Relaxed structures from a DFT study of Cu substituting for Ni at the Σ3 (111)[1-10] symmetric tilt grain boundary in CsCl-type NiAl

They can include metastable forms and reference structures, such as a clean host or a free molecule. Learned potentials proposed many of the starting structures, and made any amorphous part.

A periodic cell (Al64CuNi63), relaxed in r2SCAN with the first 20 atoms held:
128
Lattice="8.0999 0 0 4.05 7.0148 0 0 0 27.1272" pbc="T T T"
Al 1.012 0.585 0
Al 5.062 0.585 0
Al 3.037 4.092 0
Al 7.087 4.092 0
Ni 5.062 2.923 1.181
Ni 9.112 2.923 1.181
Ni 7.087 6.43 1.181
Ni 11.137 6.43 1.181
Al 3.037 1.754 1.759
Al 7.087 1.754 1.759
Al 5.062 5.261 1.759
Al 9.112 5.261 1.759
Al 3.037 1.754 25.368
Al 7.087 1.754 25.368
Al 5.062 5.261 25.368
Al 9.112 5.261 25.368
Ni 5.062 2.923 25.946
Ni 9.112 2.923 25.946
Ni 7.087 6.43 25.946
Ni 11.137 6.43 25.946
Ni 1.013 0.585 2.581
Ni 5.063 0.585 2.581
Ni 3.038 4.092 2.581
Ni 7.088 4.092 2.581
Al 5.066 2.925 3.523
Al 9.116 2.926 3.522
Al 7.091 6.432 3.522
Al 11.14 6.432 3.522
Ni 3.042 1.757 4.288
Ni 7.093 1.757 4.287
Ni 5.067 5.264 4.287
Ni 9.117 5.264 4.288
Al 1.018 0.588 5.107
Al 5.068 0.589 5.112
Al 3.044 4.095 5.112
Al 7.092 4.095 5.112
Ni 5.07 2.927 5.977
Ni 9.12 2.927 5.973
Ni 7.094 6.436 5.973
Ni 11.146 6.436 5.972
Al 3.046 1.759 6.779
Al 7.093 1.759 6.779
Al 5.07 5.264 6.779
Al 9.12 5.266 6.77
Ni 1.02 0.589 7.57
Ni 5.07 0.585 7.586
Ni 3.041 4.099 7.586
Ni 7.099 4.099 7.586
Al 5.071 2.928 8.445
Al 9.121 2.925 8.448
Al 7.093 6.437 8.448
Al 11.149 6.437 8.448
Ni 9.121 5.266 9.24
Ni 3.045 1.758 9.272
Ni 7.098 1.758 9.271
Ni 5.071 5.268 9.271
Al 1.023 0.591 10.012
Al 5.073 0.583 10.036
Al 3.041 4.103 10.036
Al 7.105 4.102 10.036
Ni 5.075 2.931 10.961
Ni 9.126 2.914 11
Ni 7.087 6.447 11
Ni 11.166 6.447 11
Al 3.085 1.782 11.782
Al 7.067 1.782 11.781
Al 5.076 5.229 11.781
Al 9.126 5.269 11.772
Cu 1.026 0.593 12.415
Ni 5.077 0.589 12.384
Ni 3.048 4.103 12.384
Ni 7.105 4.103 12.384
Al 5.075 2.93 13.566
Al 9.125 2.98 13.583
Al 7.143 6.413 13.583
Al 11.107 6.413 13.584
Ni 1.027 0.593 14.754
Ni 5.077 0.592 14.754
Ni 3.051 4.101 14.754
Ni 7.103 4.101 14.754
Al 3.051 1.762 15.322
Al 7.102 1.762 15.321
Al 5.076 5.27 15.321
Al 9.126 5.269 15.356
Ni 5.076 2.931 16.145
Ni 9.126 2.924 16.154
Ni 7.095 6.442 16.154
Ni 11.156 6.442 16.154
Al 1.023 0.591 17.098
Al 5.073 0.591 17.094
Al 3.048 4.098 17.094
Al 7.098 4.098 17.095
Ni 3.047 1.76 17.855
Ni 7.096 1.76 17.855
Ni 5.071 5.266 17.855
Ni 9.121 5.266 17.87
Al 5.071 2.928 18.681
Al 9.121 2.927 18.684
Al 7.095 6.436 18.684
Al 11.147 6.436 18.683
Ni 1.019 0.589 19.548
Ni 5.069 0.59 19.543
Ni 3.045 4.096 19.543
Ni 7.094 4.096 19.544
Al 3.045 1.758 20.348
Al 7.095 1.758 20.348
Al 5.07 5.265 20.348
Al 9.12 5.266 20.352
Ni 5.07 2.928 21.153
Ni 9.12 2.927 21.156
Ni 7.094 6.435 21.156
Ni 11.146 6.435 21.155
Al 1.018 0.588 22.017
Al 5.068 0.589 22.015
Al 3.043 4.096 22.015
Al 7.093 4.096 22.015
Ni 3.042 1.757 22.839
Ni 7.092 1.757 22.839
Ni 5.067 5.264 22.839
Ni 9.117 5.264 22.84
Al 5.066 2.925 23.604
Al 9.116 2.925 23.605
Al 7.091 6.433 23.605
Al 11.141 6.433 23.605
Ni 1.013 0.585 24.546
Ni 5.063 0.585 24.546
Ni 3.038 4.092 24.546
Ni 7.088 4.092 24.546

A periodic cell (Al64CuNi63), relaxed in r2SCAN with the first 20 atoms held:
128
Lattice="8.0999 0 0 4.05 7.0148 0 0 0 27.1272" pbc="T T T"
Al 1.012 0.585 0
Al 5.062 0.585 0
Al 3.037 4.092 0
Al 7.087 4.092 0
Ni 5.062 2.923 1.181
Ni 9.112 2.923 1.181
Ni 7.087 6.43 1.181
Ni 11.137 6.43 1.181
Al 3.037 1.754 1.759
Al 7.087 1.754 1.759
Al 5.062 5.261 1.759
Al 9.112 5.261 1.759
Al 3.037 1.754 25.368
Al 7.087 1.754 25.368
Al 5.062 5.261 25.368
Al 9.112 5.261 25.368
Ni 5.062 2.923 25.946
Ni 9.112 2.923 25.946
Ni 7.087 6.43 25.946
Ni 11.137 6.43 25.946
Ni 1.013 0.585 2.581
Ni 5.063 0.585 2.58
Ni 3.038 4.093 2.58
Ni 7.088 4.093 2.58
Al 5.066 2.925 3.521
Al 9.116 2.925 3.523
Al 7.091 6.433 3.523
Al 11.141 6.433 3.523
Ni 3.043 1.757 4.288
Ni 7.092 1.757 4.288
Ni 5.067 5.264 4.288
Ni 9.117 5.264 4.283
Al 1.019 0.589 5.109
Al 5.068 0.586 5.111
Al 3.042 4.097 5.112
Al 7.095 4.097 5.112
Ni 5.07 2.928 5.966
Ni 9.121 2.923 5.978
Ni 7.091 6.438 5.978
Ni 11.15 6.438 5.977
Al 3.046 1.759 6.778
Al 7.093 1.76 6.778
Al 5.07 5.264 6.778
Al 9.12 5.266 6.772
Ni 1.02 0.589 7.581
Ni 5.07 0.59 7.585
Ni 3.046 4.096 7.585
Ni 7.094 4.096 7.585
Al 5.071 2.928 8.432
Al 9.121 2.925 8.447
Al 7.093 6.437 8.447
Al 11.149 6.437 8.447
Ni 3.039 1.755 9.268
Ni 7.104 1.755 9.268
Ni 5.071 5.275 9.268
Ni 9.121 5.267 9.25
Al 1.023 0.591 10.042
Al 5.073 0.57 10.03
Al 3.03 4.109 10.03
Al 7.116 4.109 10.03
Cu 5.075 2.931 11.026
Ni 9.126 2.93 10.985
Ni 7.1 6.439 10.985
Ni 11.151 6.439 10.985
Al 3.027 1.748 11.827
Al 7.126 1.748 11.827
Al 5.076 5.298 11.827
Al 9.126 5.269 11.795
Ni 1.027 0.593 12.396
Ni 5.076 0.593 12.38
Ni 3.052 4.1 12.38
Ni 7.101 4.1 12.38
Al 5.075 2.93 13.608
Al 9.125 2.938 13.573
Al 7.106 6.434 13.573
Al 11.143 6.434 13.573
Ni 5.076 0.596 14.749
Ni 3.054 4.099 14.749
Ni 7.098 4.099 14.749
Ni 1.026 0.593 14.752
Al 3.049 1.761 15.334
Al 7.103 1.761 15.333
Al 5.076 5.271 15.333
Al 9.126 5.269 15.322
Ni 5.075 2.931 16.163
Ni 9.125 2.932 16.15
Ni 7.101 6.438 16.15
Ni 11.149 6.438 16.15
Al 1.022 0.591 17.094
Al 5.072 0.589 17.093
Al 3.046 4.099 17.093
Al 7.099 4.099 17.093
Ni 3.047 1.76 17.861
Ni 7.095 1.76 17.86
Ni 5.071 5.266 17.86
Ni 9.121 5.267 17.856
Al 5.07 2.928 18.686
Al 9.12 2.928 18.682
Al 7.096 6.435 18.682
Al 11.145 6.435 18.682
Ni 1.019 0.589 19.543
Ni 5.069 0.588 19.544
Ni 3.043 4.097 19.544
Ni 7.094 4.097 19.544
Al 3.044 1.758 20.349
Al 7.094 1.758 20.349
Al 5.069 5.266 20.349
Al 9.119 5.266 20.348
Ni 5.07 2.928 21.156
Ni 9.12 2.928 21.154
Ni 7.095 6.435 21.154
Ni 11.144 6.435 21.154
Al 1.018 0.588 22.015
Al 5.068 0.588 22.016
Al 3.043 4.096 22.016
Al 7.093 4.096 22.016
Ni 3.042 1.757 22.839
Ni 7.092 1.757 22.839
Ni 5.067 5.264 22.839
Ni 9.117 5.264 22.839
Al 5.066 2.925 23.605
Al 9.116 2.925 23.605
Al 7.091 6.433 23.605
Al 11.141 6.433 23.605
Ni 1.013 0.585 24.546
Ni 5.063 0.585 24.546
Ni 3.038 4.093 24.546
Ni 7.088 4.093 24.546

A slab (Al64CuNi63), relaxed in r2SCAN with the first 20 atoms held:
128
Lattice="8.0999 0 0 4.05 7.0148 0 0 0 38.69" pbc="T T F"
Al 3.035 1.76 18.097
Al 7.085 1.76 18.097
Al 5.06 5.267 18.097
Al 9.11 5.267 18.097
Ni 5.06 2.929 18.69
Ni 9.11 2.929 18.69
Ni 7.085 6.436 18.69
Ni 11.135 6.436 18.69
Al 1.01 0.59 19.867
Al 5.06 0.59 19.867
Al 3.035 4.098 19.867
Al 7.085 4.098 19.867
Ni 5.06 2.929 21.057
Ni 9.11 2.929 21.057
Ni 7.085 6.436 21.057
Ni 11.135 6.436 21.057
Al 3.035 1.76 21.625
Al 7.085 1.76 21.625
Al 5.06 5.267 21.625
Al 9.11 5.267 21.625
Al 5.062 2.926 6.523
Al 9.112 2.926 6.523
Al 7.087 6.433 6.523
Al 11.137 6.433 6.523
Ni 1.012 0.584 7.367
Ni 5.062 0.584 7.367
Ni 3.037 4.092 7.367
Ni 7.087 4.092 7.367
Al 3.037 1.754 8.04
Al 7.087 1.754 8.04
Al 5.062 5.261 8.04
Al 9.112 5.261 8.04
Ni 5.062 2.923 8.956
Ni 9.112 2.923 8.956
Ni 7.087 6.43 8.956
Ni 11.137 6.43 8.956
Al 1.012 0.586 9.781
Al 5.062 0.586 9.781
Al 3.037 4.093 9.781
Al 7.087 4.093 9.781
Ni 3.037 1.756 10.591
Ni 7.087 1.756 10.591
Ni 5.062 5.263 10.591
Ni 9.112 5.263 10.591
Al 5.062 2.925 11.422
Al 9.112 2.925 11.422
Al 7.087 6.432 11.422
Al 11.137 6.432 11.422
Ni 1.012 0.589 12.27
Ni 5.062 0.589 12.27
Ni 3.037 4.097 12.27
Ni 7.087 4.097 12.27
Al 3.036 1.757 13.083
Al 7.086 1.757 13.083
Al 5.061 5.265 13.083
Al 9.111 5.265 13.083
Ni 5.061 2.925 13.886
Ni 9.111 2.925 13.886
Ni 7.086 6.433 13.886
Ni 11.136 6.433 13.886
Al 1.011 0.589 14.75
Al 5.061 0.589 14.75
Al 3.036 4.096 14.75
Al 7.086 4.096 14.75
Ni 3.036 1.758 15.568
Ni 7.085 1.758 15.568
Ni 5.061 5.265 15.568
Ni 9.111 5.265 15.568
Al 5.06 2.927 16.341
Al 9.11 2.927 16.341
Al 7.085 6.435 16.342
Al 11.135 6.435 16.342
Ni 1.01 0.59 17.281
Ni 5.06 0.59 17.281
Ni 3.035 4.098 17.281
Ni 7.085 4.098 17.281
Ni 1.01 0.59 22.459
Ni 5.06 0.59 22.46
Ni 3.035 4.097 22.46
Ni 7.085 4.097 22.46
Al 5.06 2.926 23.4
Al 9.11 2.927 23.397
Al 7.086 6.433 23.397
Al 11.134 6.433 23.397
Ni 3.035 1.756 24.156
Ni 7.085 1.756 24.156
Ni 5.06 5.264 24.156
Ni 9.11 5.263 24.159
Al 1.01 0.587 24.985
Al 5.06 0.589 24.991
Al 3.037 4.093 24.991
Al 7.083 4.093 24.991
Ni 9.11 2.923 25.843
Ni 7.083 6.434 25.843
Ni 11.137 6.434 25.843
Ni 5.06 2.925 25.856
Al 9.11 5.262 26.646
Al 3.036 1.755 26.658
Al 7.083 1.755 26.658
Al 5.06 5.261 26.658
Ni 1.01 0.586 27.446
Ni 5.06 0.582 27.469
Ni 3.032 4.094 27.469
Ni 7.087 4.094 27.469
Al 5.06 2.924 28.335
Al 9.11 2.92 28.334
Al 7.082 6.434 28.334
Al 11.138 6.434 28.334
Ni 9.11 5.262 29.107
Ni 3.031 1.753 29.153
Ni 7.088 1.753 29.153
Ni 5.06 5.266 29.154
Al 1.01 0.586 29.888
Al 5.06 0.575 29.916
Al 3.025 4.099 29.916
Al 7.094 4.099 29.916
Ni 5.06 2.923 30.843
Ni 9.11 2.893 30.884
Ni 7.058 6.445 30.884
Ni 11.161 6.445 30.884
Al 9.11 5.261 31.647
Al 3.075 1.777 31.663
Al 7.045 1.777 31.663
Al 5.06 5.215 31.664
Ni 5.06 0.573 32.187
Ni 3.024 4.098 32.187
Ni 7.096 4.098 32.187
Cu 1.01 0.585 32.258

A slab (Al64CuNi63), relaxed in r2SCAN with the first 20 atoms held:
128
Lattice="8.0999 0 0 4.05 7.0148 0 0 0 38.69" pbc="T T F"
Al 3.035 1.76 18.097
Al 7.085 1.76 18.097
Al 5.06 5.267 18.097
Al 9.11 5.267 18.097
Ni 5.06 2.929 18.69
Ni 9.11 2.929 18.69
Ni 7.085 6.436 18.69
Ni 11.135 6.436 18.69
Al 1.01 0.59 19.867
Al 5.06 0.59 19.867
Al 3.035 4.098 19.867
Al 7.085 4.098 19.867
Ni 5.06 2.929 21.057
Ni 9.11 2.929 21.057
Ni 7.085 6.436 21.057
Ni 11.135 6.436 21.057
Al 3.035 1.76 21.625
Al 7.085 1.76 21.625
Al 5.06 5.267 21.625
Al 9.11 5.267 21.625
Cu 1.01 0.589 5.225
Al 5.06 2.925 6.528
Al 9.11 2.954 6.467
Al 7.109 6.419 6.467
Al 11.11 6.419 6.467
Ni 7.084 4.091 7.35
Ni 5.06 0.585 7.35
Ni 3.035 4.091 7.35
Ni 1.01 0.583 7.465
Al 3.049 1.762 8.068
Al 7.07 1.762 8.068
Al 5.059 5.244 8.067
Al 9.11 5.261 8.054
Ni 9.11 2.915 8.915
Ni 7.078 6.434 8.914
Ni 11.141 6.434 8.914
Ni 5.06 2.922 8.97
Al 1.01 0.586 9.825
Al 5.06 0.577 9.773
Al 3.027 4.097 9.773
Al 7.092 4.097 9.772
Ni 3.043 1.76 10.603
Ni 7.077 1.76 10.603
Ni 5.06 5.253 10.601
Ni 9.11 5.263 10.605
Al 5.06 2.925 11.428
Al 9.11 2.925 11.411
Al 7.085 6.431 11.411
Al 11.135 6.431 11.411
Ni 1.01 0.589 12.282
Ni 5.06 0.588 12.264
Ni 3.034 4.097 12.265
Ni 7.085 4.097 12.265
Al 3.035 1.757 13.087
Al 7.085 1.757 13.087
Al 5.06 5.264 13.087
Al 9.11 5.265 13.085
Ni 5.06 2.926 13.888
Ni 9.11 2.927 13.882
Ni 7.086 6.432 13.882
Ni 11.133 6.432 13.882
Al 5.06 0.588 14.748
Al 3.034 4.096 14.748
Al 7.085 4.096 14.748
Al 1.01 0.588 14.753
Ni 3.036 1.758 15.573
Ni 7.084 1.758 15.573
Ni 5.06 5.264 15.573
Ni 9.11 5.265 15.57
Al 5.06 2.927 16.342
Al 9.11 2.927 16.34
Al 7.085 6.434 16.34
Al 11.135 6.434 16.34
Ni 1.01 0.59 17.279
Ni 5.06 0.59 17.281
Ni 3.035 4.098 17.28
Ni 7.086 4.098 17.28
Ni 1.01 0.59 22.463
Ni 5.06 0.59 22.461
Ni 3.036 4.097 22.461
Ni 7.084 4.097 22.461
Al 5.06 2.927 23.401
Al 9.11 2.927 23.395
Al 7.085 6.434 23.395
Al 11.135 6.434 23.395
Ni 3.031 1.754 24.161
Ni 7.089 1.754 24.161
Ni 5.06 5.269 24.159
Ni 9.11 5.263 24.155
Al 1.01 0.587 25.001
Al 5.06 0.591 24.989
Al 3.038 4.093 24.989
Al 7.082 4.093 24.989
Ni 9.11 2.922 25.837
Ni 7.082 6.435 25.837
Ni 11.138 6.435 25.837
Ni 5.06 2.926 25.861
Al 9.11 5.263 26.64
Al 3.033 1.754 26.662
Al 7.087 1.754 26.662
Al 5.06 5.266 26.661
Ni 1.01 0.586 27.497
Ni 5.06 0.581 27.461
Ni 3.03 4.096 27.461
Ni 7.09 4.096 27.461
Al 5.06 2.925 28.338
Al 9.11 2.917 28.321
Al 7.079 6.436 28.321
Al 11.141 6.436 28.321
Ni 9.11 5.262 29.105
Ni 3.009 1.74 29.159
Ni 7.111 1.74 29.159
Ni 5.06 5.292 29.159
Al 5.06 0.585 29.898
Al 3.034 4.094 29.898
Al 7.086 4.094 29.898
Al 1.01 0.586 30.06
Ni 5.06 2.923 30.841
Ni 9.11 2.938 30.811
Ni 7.098 6.423 30.811
Ni 11.122 6.423 30.811
Al 3.007 1.738 31.662
Al 7.113 1.738 31.662
Al 5.06 5.294 31.661
Al 9.11 5.261 31.678
Ni 5.06 0.601 32.156
Ni 3.049 4.084 32.157
Ni 7.071 4.084 32.157

A slab (Al64CuNi63), relaxed in r2SCAN with the first 20 atoms held:
128
Lattice="8.0999 0 0 4.05 7.0148 0 0 0 38.69" pbc="T T F"
Al 3.035 1.76 18.097
Al 7.085 1.76 18.097
Al 5.06 5.267 18.097
Al 9.11 5.267 18.097
Ni 5.06 2.929 18.69
Ni 9.11 2.929 18.69
Ni 7.085 6.436 18.69
Ni 11.135 6.436 18.69
Al 1.01 0.59 19.867
Al 5.06 0.59 19.867
Al 3.035 4.098 19.867
Al 7.085 4.098 19.867
Ni 5.06 2.929 21.057
Ni 9.11 2.929 21.057
Ni 7.085 6.436 21.057
Ni 11.135 6.436 21.057
Al 3.035 1.76 21.625
Al 7.085 1.76 21.625
Al 5.06 5.267 21.625
Al 9.11 5.267 21.625
Al 5.055 2.923 6.523
Al 9.105 2.923 6.523
Al 7.081 6.43 6.523
Al 11.13 6.43 6.523
Ni 1.006 0.581 7.367
Ni 5.055 0.581 7.367
Ni 3.03 4.088 7.367
Ni 7.08 4.088 7.367
Al 3.031 1.751 8.04
Al 7.081 1.751 8.04
Al 5.056 5.258 8.04
Al 9.105 5.258 8.04
Ni 5.056 2.92 8.955
Ni 9.106 2.92 8.956
Ni 7.081 6.427 8.956
Ni 11.131 6.427 8.956
Al 1.006 0.583 9.781
Al 5.056 0.583 9.781
Al 3.031 4.09 9.781
Al 7.081 4.09 9.781
Ni 3.032 1.753 10.591
Ni 7.081 1.753 10.591
Ni 5.056 5.261 10.591
Ni 9.106 5.261 10.591
Al 5.057 2.922 11.422
Al 9.107 2.922 11.422
Al 7.082 6.43 11.422
Al 11.132 6.43 11.422
Ni 1.007 0.587 12.269
Ni 5.057 0.587 12.269
Ni 3.032 4.094 12.269
Ni 7.082 4.094 12.27
Al 3.032 1.755 13.083
Al 7.082 1.755 13.083
Al 5.057 5.263 13.083
Al 9.107 5.263 13.083
Ni 5.057 2.924 13.886
Ni 9.107 2.923 13.886
Ni 7.082 6.431 13.886
Ni 11.132 6.431 13.886
Al 1.008 0.587 14.75
Al 5.058 0.587 14.75
Al 3.033 4.094 14.75
Al 7.083 4.094 14.75
Ni 3.033 1.756 15.568
Ni 7.083 1.756 15.568
Ni 5.058 5.264 15.568
Ni 9.108 5.264 15.568
Al 5.059 2.926 16.342
Al 9.109 2.926 16.341
Al 7.084 6.434 16.341
Al 11.134 6.434 16.341
Ni 1.01 0.59 17.281
Ni 5.06 0.59 17.281
Ni 3.035 4.098 17.281
Ni 7.085 4.098 17.281
Ni 1.01 0.59 22.461
Ni 5.06 0.59 22.459
Ni 3.035 4.097 22.459
Ni 7.085 4.097 22.46
Al 5.06 2.926 23.396
Al 9.11 2.927 23.399
Al 7.086 6.433 23.399
Al 11.134 6.433 23.399
Ni 3.035 1.756 24.155
Ni 7.085 1.756 24.155
Ni 5.06 5.263 24.156
Ni 9.11 5.263 24.156
Al 1.01 0.586 24.987
Al 5.06 0.585 24.991
Al 3.034 4.095 24.991
Al 7.087 4.095 24.991
Ni 5.06 2.925 25.84
Ni 9.11 2.92 25.85
Ni 7.081 6.434 25.851
Ni 11.139 6.434 25.85
Al 3.037 1.755 26.653
Al 7.083 1.755 26.653
Al 5.06 5.259 26.654
Al 9.11 5.261 26.653
Ni 1.01 0.585 27.461
Ni 5.06 0.589 27.47
Ni 3.039 4.09 27.471
Ni 7.081 4.09 27.471
Al 5.06 2.923 28.329
Al 9.11 2.921 28.333
Al 7.083 6.432 28.333
Al 11.137 6.432 28.333
Ni 3.027 1.75 29.134
Ni 7.093 1.749 29.134
Ni 5.06 5.27 29.135
Ni 9.11 5.261 29.13
Al 1.01 0.585 29.927
Al 5.06 0.576 29.912
Al 3.027 4.097 29.912
Al 7.094 4.097 29.912
Ni 9.11 2.927 30.863
Ni 7.089 6.427 30.862
Ni 11.132 6.427 30.862
Cu 5.06 2.922 31.028
Al 2.994 1.729 31.694
Al 7.126 1.729 31.694
Al 5.06 5.308 31.694
Al 9.11 5.261 31.668
Ni 1.01 0.584 32.218
Ni 5.06 0.588 32.184
Ni 3.038 4.09 32.184
Ni 7.082 4.089 32.184
